Relaxed point defects in Sr4Zr4O11 (Pm)

Each is one defect in a periodic cell, named by the atoms that it adds and removes. Nearby atoms may have rearranged, and its site needn't be the most stable one. Unless it was free, the lattice is the bulk crystal's, which may come from another functional.

One Sr vacancy (O44Sr15Zr16, charge -2), loosely relaxed in r2SCAN:
75
Lattice="-11.6008 0 0.0013 -5.7916 8.2191 -5.8408 -5.7916 -8.2191 -5.8408" pbc="T T T"
O -15.765 -1.846 -10.216
O -15.762 1.851 -10.215
O -17.561 0.002 -9.059
O -12.05 0.002 -9.085
Zr -17.478 -2.044 -8.933
Zr -11.6 -2.036 -8.938
Zr -17.477 2.05 -8.934
Zr -11.6 2.042 -8.938
Sr -14.63 0.004 -8.773
O -13.293 -2.331 -7.707
O -13.294 2.334 -7.708
O -19.03 -2.44 -7.619
O -19.03 2.447 -7.623
O -16.186 -1.778 -7.253
O -16.188 1.781 -7.253
O -10.453 -1.867 -7.198
O -10.454 1.872 -7.198
Sr -17.489 -4.144 -6.165
Sr -11.705 -4.105 -6.211
O -14.076 0.002 -6.178
Sr -11.703 4.111 -6.211
Sr -17.493 4.151 -6.165
Zr -8.727 -2.003 -6.09
Zr -8.725 2.01 -6.092
Zr -14.532 -6.205 -6.002
Zr -8.738 -6.154 -6.003
Zr -14.527 -2.058 -6.033
Zr -14.527 2.063 -6.035
Zr -14.532 6.212 -6.002
Zr -8.739 6.161 -6.002
Sr -11.589 0.002 -5.853
Sr -17.388 0.002 -5.846
O -8.294 0.004 -5.832
O -12.884 -5.87 -4.772
O -12.89 -2.371 -4.778
O -7.074 -2.376 -4.77
O -12.889 2.375 -4.78
O -7.073 2.38 -4.771
O -12.89 5.869 -4.767
O -7.127 -5.847 -4.743
O -7.13 5.852 -4.74
O -15.884 -6.246 -4.491
O -15.885 6.248 -4.492
O -15.747 -1.787 -4.364
O -9.974 -1.82 -4.371
O -15.747 1.791 -4.366
O -9.974 1.826 -4.373
O -12.037 0.002 -3.266
O -6.2 0.002 -3.255
Sr -14.539 -4.097 -3.222
Sr -8.723 -4.083 -3.233
Sr -14.54 4.105 -3.223
Sr -8.726 4.09 -3.236
Zr -11.628 -2.065 -3.118
Zr -5.856 -2.071 -3.114
Zr -11.627 2.071 -3.117
Zr -5.854 2.075 -3.115
O -11.235 -4.109 -2.987
O -5.443 -4.105 -2.968
Sr -8.753 0.003 -3.03
O -11.236 4.114 -2.986
O -5.445 4.109 -2.968
Sr -2.966 0.004 -2.91
O -7.467 -2.329 -1.852
O -7.47 2.333 -1.857
O -13.273 -2.322 -1.841
O -13.274 2.328 -1.843
O -10.37 -1.723 -1.47
O -10.369 1.725 -1.469
O -4.58 -1.734 -1.437
O -4.581 1.74 -1.436
O -8.271 0.003 -0.429
O -2.49 0.003 -0.318
Sr -11.606 0.003 -0.035
Sr -5.82 0.006 -0.006

One Zr vacancy (O44Sr16Zr15, charge +4), loosely relaxed in r2SCAN:
75
Lattice="-11.6008 0 0.0013 -5.7916 8.2191 -5.8408 -5.7916 -8.2191 -5.8408" pbc="T T T"
O -14.525 -0.02 -11.484
O -21.56 -1.986 -10.219
O -21.311 1.799 -10.008
O -17.567 -0.229 -9.187
O -11.91 -0.112 -9.05
Zr -11.589 -2.166 -8.951
Sr -20.144 -0.239 -8.984
Zr -11.605 1.942 -8.953
Zr -17.421 -2.213 -8.942
Sr -14.49 -0.29 -8.858
O -17.226 4.114 -8.712
O -13.515 2.078 -7.893
O -19.104 -2.524 -7.692
O -13.281 -2.346 -7.704
O -16.165 -1.95 -7.261
O -10.403 -2.037 -7.237
O -10.503 1.762 -7.145
O -8.308 -0.05 -6.367
O -8.701 3.914 -6.42
Zr -8.607 -6.222 -6.163
Sr -11.621 -4.139 -6.22
O -14.982 3.967 -6.204
Sr -17.499 4.09 -6.152
Sr -11.463 4.131 -6.18
Zr -14.706 -6.353 -6.094
Sr -17.377 -4.107 -6.095
O -14.299 -0.045 -6.124
Zr -14.509 -2.167 -6.036
Zr -8.708 -2.166 -6.038
Sr -11.639 -0.228 -5.962
Zr -14.313 2.018 -5.974
Zr -14.507 6.054 -6.034
Zr -8.71 6.059 -6.036
O -14.717 -4.287 -5.908
Zr -8.816 1.887 -5.909
Sr -11.523 8.009 -5.906
Sr -5.96 7.977 -5.882
Sr -5.806 -0.194 -5.843
O -14.036 8.147 -5.841
O -9.116 -4.283 -5.705
O -6.934 -6.092 -4.917
O -6.991 2.122 -4.908
O -12.761 2.385 -4.859
O -12.861 -2.376 -4.794
O -7.028 -2.3 -4.823
O -7.094 5.829 -4.754
O -12.942 5.612 -4.733
O -15.749 1.762 -4.45
O -15.749 -1.987 -4.363
O -9.919 -1.812 -4.374
O -10.011 5.848 -4.448
O -9.829 1.802 -4.242
O -12.005 -0.016 -3.443
Sr -14.54 4.051 -3.319
Sr -14.535 -4.04 -3.215
O -6.102 -0.1 -3.206
Sr -8.854 -4.098 -3.094
Zr -5.831 -2.166 -3.114
Zr -11.593 -2.127 -3.118
Sr -14.523 -0.147 -3.123
Zr -11.613 1.947 -3.11
Zr -5.815 1.943 -3.11
Sr -8.686 4.033 -3.142
O -5.522 -4.222 -3.021
O -5.533 3.986 -3.022
Sr -8.686 -0.168 -2.916
O -11.211 3.904 -2.776
O -13.409 2.078 -1.991
O -7.466 -2.34 -1.845
O -13.222 -1.959 -1.78
O -7.503 2.124 -1.789
O -4.541 -1.946 -1.47
O -10.289 -1.717 -1.483
O -10.479 1.504 -1.354
O -4.659 1.772 -1.302

One Zr vacancy (O44Sr16Zr15, charge -2), loosely relaxed in r2SCAN:
75
Lattice="-11.6008 0 0.0013 -5.7916 8.2191 -5.8408 -5.7916 -8.2191 -5.8408" pbc="T T T"
O -21.599 -1.814 -10.252
O -15.778 -1.837 -10.256
O -15.741 1.626 -10.243
O -21.518 1.759 -10.198
O -12.103 -0.039 -9.237
O -17.868 -0.009 -9.064
Zr -11.656 2.042 -8.969
Zr -17.428 2.069 -8.991
Zr -11.634 -2.066 -8.949
Zr -17.449 -2.041 -8.932
Sr -14.574 -0.008 -8.753
O -11.149 -4.093 -8.723
Sr -8.764 0.358 -8.357
O -13.346 2.341 -7.761
O -18.99 2.365 -7.809
O -13.298 -2.368 -7.71
O -19.067 -2.382 -7.633
O -19.095 5.679 -7.601
O -10.423 -1.733 -7.279
O -16.182 -1.644 -7.277
O -16.16 1.75 -7.281
O -10.566 1.807 -7.348
O -16.262 -6.33 -7.16
Sr -17.6 3.95 -6.26
Sr -17.466 -4.094 -6.185
Sr -11.791 -4.034 -6.191
O -13.942 0.011 -6.152
Sr -11.747 4.041 -6.242
Zr -14.521 -6.198 -6.039
Zr -8.761 -6.079 -6.027
Zr -8.746 -2.079 -6.028
Zr -14.536 -1.995 -6.038
Zr -14.51 2.011 -6.04
Zr -14.539 6.195 -6.032
Zr -8.644 6.345 -6.016
O -8.416 -0.157 -5.932
Sr -6.029 0.231 -5.893
Sr -11.32 0.189 -5.756
O -12.855 -5.883 -4.847
O -7.12 -5.777 -4.828
O -12.878 2.365 -4.775
O -12.899 5.838 -4.766
O -12.968 -2.385 -4.693
O -7.153 -2.445 -4.702
O -6.948 2.369 -4.668
O -7.193 5.611 -4.745
O -15.761 -1.796 -4.383
O -15.698 1.821 -4.365
O -10.039 -1.815 -4.346
O -10.054 1.862 -4.197
Sr -14.507 -4.167 -3.277
Sr -8.653 0.126 -3.281
Sr -8.699 3.922 -3.32
Sr -14.494 4.152 -3.281
Sr -8.722 -4.062 -3.195
O -6.138 -0.024 -3.245
O -11.204 -4.119 -3.073
O -5.417 -4.12 -3.057
Zr -11.65 -2.075 -3.091
Zr -5.829 -2.085 -3.135
O -12.085 -0.012 -3.062
Zr -11.644 2.091 -3.071
Zr -5.799 2.103 -3.102
Sr -3.007 0.046 -2.968
O -11.255 4.152 -2.95
O -7.404 -2.371 -1.803
O -7.469 2.342 -1.849
O -13.379 2.423 -1.844
O -4.515 -1.872 -1.425
O -10.411 -1.848 -1.419
O -4.536 1.582 -1.431
O -8.331 -0.009 -0.475
O -2.383 -0.017 -0.303
Sr -11.49 0.033 -0.051
Sr -5.838 -0.036 -0.047

One Zr vacancy (O44Sr16Zr15, charge -4), relaxed in r2SCAN:
75
Lattice="-11.6008 0 0.0013 -5.7916 8.2191 -5.8408 -5.7916 -8.2191 -5.8408" pbc="T T T"
O -21.551 -1.771 -10.203
O -15.779 -1.683 -10.211
O -15.688 1.635 -10.205
O -21.513 1.808 -10.176
O -12.082 -0.022 -9.212
O -17.882 -0.019 -9.049
Zr -11.683 2.043 -8.958
Zr -17.419 2.051 -9.006
Zr -11.643 -2.063 -8.948
Zr -17.442 -2.044 -8.932
O -11.171 -4.095 -8.725
Sr -14.553 -0.014 -8.693
Sr -8.79 0.316 -8.4
O -18.992 2.313 -7.856
O -13.393 2.296 -7.787
O -19.057 -2.407 -7.652
O -13.312 -2.349 -7.726
O -10.583 1.754 -7.358
O -10.427 -1.747 -7.264
O -16.177 1.737 -7.265
O -16.202 -1.668 -7.243
Sr -17.781 3.962 -6.309
Sr -17.488 -4.097 -6.226
Sr -11.755 -4.063 -6.217
Sr -11.538 3.974 -6.202
O -13.979 0.001 -6.141
Zr -14.535 -6.158 -6.016
Zr -8.73 -6.16 -6.026
Zr -8.741 -2.096 -6.015
Zr -14.531 -2.037 -6.014
O -8.415 -0.17 -6.004
Zr -14.521 2.029 -6.017
Zr -14.533 6.171 -6.011
Zr -8.738 6.259 -5.973
Sr -6.051 0.222 -5.896
Sr -11.331 0.152 -5.748
O -12.774 -5.958 -4.911
O -7.08 -5.784 -4.848
O -12.897 -2.357 -4.758
O -12.86 2.375 -4.793
O -12.865 5.829 -4.786
O -7.113 5.775 -4.768
O -7.112 -2.442 -4.738
O -6.893 2.349 -4.708
O -15.74 -1.836 -4.347
O -9.984 -1.817 -4.334
O -15.664 1.789 -4.321
O -10.044 1.793 -4.181
Sr -8.702 3.867 -3.498
O -6.194 -0.013 -3.289
Sr -14.525 4.14 -3.253
Sr -8.729 -4.065 -3.192
O -11.22 -4.125 -3.064
Zr -11.661 -2.068 -3.095
Zr -5.842 -2.057 -3.11
O -12.05 0.003 -3.148
Sr -8.702 0.071 -3.125
Zr -11.645 2.083 -3.078
Zr -5.81 2.083 -3.107
Sr -14.591 -4.15 -3.04
O -5.482 -4.105 -2.958
O -11.201 4.151 -2.984
Sr -2.967 -0.016 -2.913
O -7.494 2.303 -1.879
O -13.349 2.449 -1.865
O -13.279 -2.346 -1.843
O -7.464 -2.306 -1.841
O -4.572 -1.681 -1.456
O -10.38 -1.8 -1.442
O -4.569 1.634 -1.408
O -10.471 1.847 -1.313
O -8.354 -0.001 -0.421
O -2.358 0.039 -0.436
Sr -11.543 -0.023 -0.043
Sr -5.869 -0.001 -0.027

One Zr vacancy (O44Sr16Zr15, charge +3, atomic moments summing to 0.3 μB), loosely relaxed in r2SCAN:
75
Lattice="-11.6008 0 0.0013 -5.7916 8.2191 -5.8408 -5.7916 -8.2191 -5.8408" pbc="T T T"
O -14.475 -0.031 -11.516
O -21.545 -1.943 -10.204
O -21.327 1.763 -10.031
O -17.621 -0.271 -9.259
O -11.961 -0.113 -9.061
Zr -17.421 -2.224 -8.953
Zr -11.592 -2.165 -8.957
Sr -20.141 -0.223 -8.969
Zr -11.591 1.939 -8.96
Sr -14.556 -0.258 -8.835
O -13.383 2.153 -7.814
O -19.105 -2.555 -7.699
O -13.299 -2.375 -7.729
O -16.178 -1.932 -7.256
O -10.404 -1.989 -7.235
O -10.434 1.716 -7.187
O -10.465 -6.457 -7.083
O -8.246 -0.055 -6.353
O -8.73 3.899 -6.391
Sr -11.625 -4.129 -6.202
Sr -17.478 4.007 -6.243
O -14.982 4.002 -6.152
Sr -11.516 4.077 -6.217
Zr -14.713 -6.348 -6.102
Zr -8.622 -6.211 -6.145
Sr -17.386 -4.109 -6.117
O -14.247 -0.066 -6.119
Zr -14.506 -2.169 -6.046
Zr -8.701 -2.159 -6.041
Sr -11.654 -0.193 -5.952
Zr -14.405 1.992 -6.023
Zr -8.699 6.042 -6.032
Zr -14.51 6.056 -6.033
O -14.73 -4.284 -5.863
Sr -17.342 -0.135 -5.856
Zr -8.807 1.865 -5.905
Sr -11.533 7.983 -5.919
Sr -5.957 7.977 -5.876
O -14.033 8.151 -5.872
O -9.135 -4.268 -5.689
O -6.962 -6.064 -4.884
O -12.847 -2.352 -4.825
O -7.032 -2.332 -4.815
O -7.057 2.168 -4.788
O -12.83 2.395 -4.82
O -12.923 5.598 -4.759
O -7.049 5.779 -4.791
O -15.738 -1.964 -4.36
O -9.915 -1.766 -4.383
O -15.746 1.747 -4.365
O -9.971 5.888 -4.421
O -9.881 1.737 -4.278
O -12.049 -0.01 -3.413
Sr -14.533 4.031 -3.367
Sr -14.521 -4.021 -3.21
O -6.1 -0.101 -3.168
Sr -8.648 4.013 -3.208
Sr -8.875 -4.134 -3.084
Zr -5.829 -2.174 -3.126
Zr -11.592 -2.102 -3.136
Sr -14.536 -0.144 -3.096
Zr -11.647 1.959 -3.134
Zr -5.801 1.954 -3.08
O -5.471 -4.224 -3.027
O -11.453 -4.075 -2.961
O -5.491 3.996 -2.972
Sr -8.671 -0.162 -2.915
O -11.164 3.901 -2.803
O -13.401 2.128 -1.952
O -7.469 -2.359 -1.855
O -13.245 -2.01 -1.813
O -7.497 2.157 -1.757
O -4.541 -1.967 -1.462
O -10.297 -1.719 -1.49
O -10.489 1.517 -1.36

One Zr vacancy (O44Sr16Zr15, charge -3, atomic moments summing to 0.3 μB), loosely relaxed in r2SCAN:
75
Lattice="-11.6008 0 0.0013 -5.7916 8.2191 -5.8408 -5.7916 -8.2191 -5.8408" pbc="T T T"
O -21.571 -1.795 -10.225
O -15.783 -1.699 -10.225
O -15.716 1.645 -10.216
O -21.512 1.794 -10.184
O -12.088 -0.028 -9.224
O -17.881 -0.008 -9.04
Zr -11.668 2.043 -8.957
Zr -17.43 2.061 -8.99
Zr -11.639 -2.064 -8.946
Zr -17.441 -2.04 -8.929
O -11.167 -4.095 -8.726
Sr -14.561 -0.004 -8.719
Sr -8.78 0.34 -8.371
O -13.367 2.322 -7.77
O -19 2.351 -7.833
O -13.31 -2.358 -7.726
O -19.059 -2.404 -7.643
O -16.196 -1.66 -7.254
O -10.425 -1.748 -7.27
O -16.171 1.758 -7.266
O -10.584 1.768 -7.344
O -16.271 -6.353 -7.149
Sr -17.667 3.968 -6.291
Sr -17.475 -4.1 -6.208
Sr -11.78 -4.053 -6.212
Sr -11.593 4.008 -6.215
O -13.962 0.007 -6.145
Zr -14.531 -6.189 -6.032
Zr -8.748 -6.123 -6.022
Zr -8.739 -2.079 -6.021
Zr -14.533 -2.01 -6.033
O -8.414 -0.158 -5.97
Zr -14.512 2.027 -6.024
Zr -14.532 6.174 -6.015
Zr -8.707 6.279 -6.001
Sr -6.049 0.235 -5.902
Sr -11.323 0.159 -5.745
O -12.816 -5.924 -4.88
O -7.101 -5.781 -4.832
O -12.855 2.367 -4.791
O -7.139 5.707 -4.766
O -12.872 5.839 -4.781
O -7.132 -2.452 -4.723
O -12.928 -2.373 -4.73
O -6.911 2.378 -4.702
O -15.74 -1.832 -4.36
O -10.007 -1.824 -4.336
O -15.673 1.806 -4.334
O -10.044 1.794 -4.169
Sr -8.696 3.88 -3.466
O -6.167 -0.015 -3.286
Sr -14.516 4.143 -3.26
Sr -14.544 -4.155 -3.19
Sr -8.729 -4.066 -3.189
Sr -8.679 0.068 -3.18
O -11.216 -4.119 -3.067
Zr -11.655 -2.071 -3.094
Zr -5.836 -2.07 -3.127
O -12.077 -0.009 -3.098
Zr -11.643 2.082 -3.074
Zr -5.807 2.09 -3.112
O -5.441 -4.11 -2.993
O -11.221 4.15 -2.982
Sr -2.996 0.008 -2.929
O -7.497 2.319 -1.882
O -13.297 -2.45 -1.807
O -7.436 -2.335 -1.827
O -13.362 2.429 -1.849
O -4.553 -1.737 -1.455
O -10.397 -1.827 -1.428
O -4.563 1.622 -1.414
O -8.342 -0.007 -0.455
O -2.391 -0.005 -0.359
Sr -11.531 -0.006 -0.047
Sr -5.851 -0.017 -0.026

One O vacancy (O43Sr16Zr16, charge -2), loosely relaxed in r2SCAN:
75
Lattice="-11.6008 0 0.0013 -5.7916 8.2191 -5.8408 -5.7916 -8.2191 -5.8408" pbc="T T T"
Sr -17.213 0 -11.626
O -19.498 -0.001 -10.993
O -21.612 -1.781 -10.198
O -15.715 -1.792 -10.19
O -21.612 1.779 -10.199
O -15.715 1.792 -10.189
O -12.067 -0.001 -9.037
Zr -17.415 -2.09 -8.948
Zr -11.635 -2.048 -8.94
Zr -11.635 2.047 -8.94
Zr -17.417 2.087 -8.948
O -16.973 -4.12 -8.748
Sr -14.601 0 -8.715
Sr -8.758 -0.002 -8.728
O -16.979 4.117 -8.747
O -13.273 -2.359 -7.673
O -19.077 -2.264 -7.7
O -19.079 2.262 -7.702
O -13.274 2.359 -7.674
O -10.374 -1.766 -7.27
O -10.376 1.763 -7.269
O -16.15 -1.793 -7.231
O -16.151 1.791 -7.23
Sr -17.408 -4.162 -6.18
Sr -11.757 -4.155 -6.215
Sr -17.41 4.158 -6.179
Sr -11.758 4.154 -6.216
O -14.059 0 -6.125
O -8.314 -0.001 -6.067
Zr -14.485 -6.486 -6.004
Zr -8.718 -6.125 -6.013
Zr -14.511 -2.062 -6.001
Zr -8.721 -2.084 -6.015
Zr -14.511 2.061 -6
Zr -8.723 2.079 -6.016
Zr -8.717 6.127 -6.014
Zr -14.485 6.485 -6.004
Sr -17.399 -0.003 -5.93
Sr -11.58 -0.001 -5.856
O -7.076 -5.871 -4.784
O -12.887 -2.446 -4.763
O -7.082 -2.389 -4.77
O -12.888 2.447 -4.761
O -7.084 2.387 -4.769
O -7.076 5.87 -4.784
O -12.772 -5.86 -4.745
O -12.773 5.857 -4.743
O -9.984 -1.815 -4.387
O -9.986 1.808 -4.388
O -15.736 -1.801 -4.339
O -15.737 1.804 -4.338
Sr -14.51 -4.177 -3.298
O -12.085 0 -3.315
O -6.183 -0.001 -3.32
Sr -14.514 4.174 -3.298
Sr -8.711 -4.056 -3.136
Zr -11.642 -2.063 -3.077
Zr -5.824 -2.043 -3.111
Sr -8.767 -0.002 -3.076
Zr -5.826 2.041 -3.111
Zr -11.642 2.062 -3.077
Sr -8.706 4.058 -3.139
O -5.473 -4.105 -2.997
O -5.477 4.104 -2.996
Sr -2.961 0.001 -2.913
O -13.312 -2.344 -1.863
O -13.313 2.346 -1.864
O -7.475 -2.177 -1.834
O -7.48 2.172 -1.838
O -10.456 -1.757 -1.44
O -4.584 -1.782 -1.431
O -10.462 1.756 -1.436
O -4.585 1.781 -1.43
O -2.55 0 -0.356
Sr -0.052 -0.002 -0.037

One O vacancy (O43Sr16Zr16, charge +1, atomic moments summing to 0.3 μB), loosely relaxed in r2SCAN:
75
Lattice="-11.6008 0 0.0013 -5.7916 8.2191 -5.8408 -5.7916 -8.2191 -5.8408" pbc="T T T"
O -21.571 -1.861 -10.219
O -15.767 -1.774 -10.223
O -15.786 1.782 -10.24
O -17.812 -0.008 -9.064
O -11.96 0.015 -9.136
Zr -11.627 -2.069 -8.952
Zr -11.655 2.076 -8.95
Zr -17.426 -2.075 -8.941
Zr -17.439 2.061 -8.947
Sr -8.74 -0.069 -8.789
Sr -14.546 0.021 -8.799
O -19.068 -2.332 -7.69
O -13.273 -2.335 -7.668
O -13.271 2.305 -7.699
O -19.035 2.358 -7.65
O -10.317 1.742 -7.383
O -16.157 -1.766 -7.279
O -10.363 -1.753 -7.298
O -16.145 1.74 -7.297
Sr -17.514 -4.123 -6.175
Sr -11.687 -4.115 -6.188
O -8.289 -0.009 -6.155
Sr -17.522 4.107 -6.192
Sr -11.696 4.12 -6.187
Zr -14.488 -6.238 -6.071
O -14.069 0.002 -6.133
Zr -8.734 -6.169 -6.019
Zr -8.725 -2.062 -6.03
Zr -14.51 -1.97 -6.019
Zr -8.718 2.04 -6.036
Zr -14.534 2.076 -6.013
Zr -14.533 6.115 -6.016
Zr -8.732 6.181 -6.017
Sr -17.411 0.001 -5.883
Sr -11.554 0.018 -5.879
Sr -11.587 8.185 -5.852
O -7.118 -5.849 -4.759
O -12.933 -2.426 -4.75
O -7.108 -2.359 -4.756
O -12.904 2.372 -4.766
O -12.884 5.844 -4.766
O -7.119 5.845 -4.751
O -12.945 -5.839 -4.737
O -7.128 2.377 -4.741
O -15.785 -1.77 -4.384
O -9.997 -1.799 -4.411
O -15.794 1.794 -4.387
O -10.009 1.753 -4.436
Sr -8.702 4.14 -3.261
Sr -14.52 -4.09 -3.174
Sr -8.723 -4.1 -3.203
O -12.023 -0.014 -3.247
O -6.266 0.017 -3.21
Sr -14.531 4.105 -3.193
Zr -11.649 -2.079 -3.116
Zr -5.84 -2.051 -3.107
Zr -11.637 2.06 -3.114
Zr -5.842 2.066 -3.105
O -11.234 -4.116 -2.999
O -5.467 -4.1 -2.971
Sr -8.798 -0.053 -2.995
O -11.21 4.1 -2.985
O -5.449 4.109 -2.992
Sr -2.951 0.018 -2.924
O -13.25 -2.321 -1.816
O -7.481 -2.288 -1.822
O -13.26 2.315 -1.838
O -7.48 2.457 -1.794
O -10.341 -1.766 -1.476
O -4.571 -1.755 -1.453
O -10.333 1.697 -1.482
O -4.593 1.757 -1.446
O -2.515 0.004 -0.334
Sr -11.637 -0.047 -0.098
O -8.377 0.012 -0.109

One interstitial Sr atom (O44Sr17Zr16, charge +2), loosely relaxed in r2SCAN:
77
Lattice="-11.6008 0 0.0013 -5.7916 8.2191 -5.8408 -5.7916 -8.2191 -5.8408" pbc="T T T"
O -21.523 -1.938 -10.217
O -15.713 -1.761 -10.183
O -15.765 1.794 -10.218
O -21.554 1.858 -10.232
O -12.002 -0.006 -9.199
O -17.757 -0.002 -9.015
Zr -17.463 2.027 -9.009
Zr -11.644 2.067 -8.987
Zr -17.416 -2.062 -8.944
Zr -11.669 -2.009 -8.914
O -11.269 -4.112 -8.756
Sr -14.538 0.024 -8.8
Sr -8.744 -0.024 -8.807
O -19.256 2.146 -7.876
O -13.332 -2.267 -7.776
O -13.31 2.275 -7.764
O -19.056 -2.325 -7.687
O -16.198 -1.766 -7.277
O -10.382 -1.752 -7.301
O -10.463 1.676 -7.259
O -16.226 2.056 -7.245
O -16.223 6.165 -7.249
Sr -6.934 4.109 -6.874
Sr -17.515 -4.11 -6.213
Sr -11.712 -4.111 -6.172
O -14.171 -0.003 -6.209
O -8.263 -0.043 -6.16
Sr -11.719 4.107 -6.196
Zr -14.559 -6.16 -6.065
Zr -14.559 -2.062 -6.064
Zr -14.426 2.017 -6.053
Zr -14.426 6.197 -6.052
Zr -8.725 -6.144 -6.003
Zr -8.725 -2.077 -6.003
Zr -8.841 1.892 -6.03
Zr -8.841 6.325 -6.03
Sr -17.388 0.076 -5.949
Sr -11.664 -8.169 -5.848
Sr -11.665 -0.053 -5.85
Sr -16.544 4.108 -5.225
O -12.86 -5.976 -4.887
O -12.859 -2.245 -4.889
O -7.04 2.443 -4.901
O -7.041 5.773 -4.901
O -7.109 -5.819 -4.779
O -7.109 -2.402 -4.78
O -12.786 2.204 -4.835
O -12.784 6.011 -4.836
O -15.761 -1.858 -4.39
O -9.973 -1.793 -4.377
O -15.731 1.933 -4.376
O -9.924 1.757 -4.344
Sr -14.642 -4.11 -3.422
O -6.213 0.003 -3.359
Sr -8.685 4.108 -3.305
O -11.506 -4.11 -3.186
Zr -11.671 -2.029 -3.169
O -11.967 0 -3.175
Sr -8.83 -4.111 -3.13
Zr -5.853 -2.07 -3.147
Zr -5.878 2.005 -3.072
Zr -11.625 2.059 -3.103
O -11.26 4.108 -3.068
O -5.464 -4.11 -2.969
Sr -8.749 -0.025 -2.956
Sr -2.952 0.021 -2.964
Sr -14.451 4.109 -3.008
O -13.464 -2.148 -2.035
O -7.519 -2.277 -1.922
O -7.54 2.265 -1.934
O -13.264 2.324 -1.845
O -4.59 1.747 -1.46
O -4.671 -1.678 -1.419
O -10.404 1.758 -1.439
O -8.379 -0.001 -0.36
O -2.471 0.041 -0.315
Sr -11.595 -0.08 -0.108

One interstitial Sr atom (O44Sr17Zr16, charge +1, atomic moments summing to 0.7 μB), loosely relaxed in r2SCAN:
77
Lattice="-11.6008 0 0.0013 -5.7916 8.2191 -5.8408 -5.7916 -8.2191 -5.8408" pbc="T T T"
O -21.519 -1.946 -10.218
O -15.698 -1.782 -10.161
O -15.751 1.815 -10.217
O -21.544 1.853 -10.22
O -12.008 -0.008 -9.205
O -17.739 -0.014 -9.029
Zr -17.472 2.039 -8.982
Zr -11.645 2.063 -8.984
Zr -17.41 -2.061 -8.948
Zr -11.671 -2.012 -8.918
Sr -14.55 0.032 -8.804
Sr -8.724 -0.039 -8.797
O -19.274 2.099 -7.888
O -13.334 -2.271 -7.777
O -13.324 2.275 -7.778
O -19.067 -2.319 -7.701
O -16.204 -1.776 -7.26
O -10.384 -1.756 -7.303
O -10.486 1.677 -7.251
O -16.205 2.003 -7.243
O -16.203 6.214 -7.245
Sr -7.029 4.109 -6.898
Sr -17.521 -4.11 -6.237
Sr -11.697 -4.111 -6.156
O -14.154 -0.007 -6.197
Sr -11.716 4.108 -6.2
Zr -14.553 -6.163 -6.061
Zr -14.553 -2.058 -6.06
O -8.266 -0.054 -6.14
Zr -14.423 2.016 -6.054
Zr -14.422 6.2 -6.054
Zr -8.722 -6.146 -6
Zr -8.722 -2.076 -5.999
Zr -8.843 1.897 -6.037
Zr -8.843 6.321 -6.037
Sr -17.396 0.065 -5.946
Sr -11.645 -8.159 -5.82
Sr -11.644 -0.062 -5.82
Sr -16.589 4.108 -5.277
O -12.856 -5.965 -4.887
O -12.855 -2.257 -4.888
O -7.029 2.44 -4.899
O -7.028 5.777 -4.9
O -7.087 -5.823 -4.795
O -7.086 -2.398 -4.796
O -12.774 2.202 -4.847
O -12.773 6.013 -4.848
O -15.751 -1.853 -4.378
O -9.959 -1.82 -4.375
O -15.728 1.942 -4.377
O -9.909 1.779 -4.321
Sr -14.659 -4.111 -3.435
O -6.219 0.005 -3.365
Sr -8.7 4.108 -3.311
O -11.486 -4.111 -3.173
Sr -8.842 -4.111 -3.151
O -11.948 0.011 -3.188
Zr -5.853 -2.065 -3.143
Zr -11.681 -2.041 -3.141
Zr -5.88 2.009 -3.077
Zr -11.618 2.057 -3.108
O -11.269 4.108 -3.06
O -5.471 -4.11 -2.965
Sr -8.761 -0.034 -2.962
Sr -2.932 0.036 -2.957
Sr -14.462 4.109 -3.015
O -5.479 4.108 -2.927
O -13.484 -2.102 -2.046
O -7.531 -2.277 -1.936
O -13.276 2.317 -1.859
O -7.542 2.268 -1.935
O -4.592 1.751 -1.463
O -4.694 -1.677 -1.411
O -10.411 1.77 -1.421
O -8.363 0.004 -0.351
O -2.472 0.052 -0.299
Sr -11.603 -0.069 -0.105
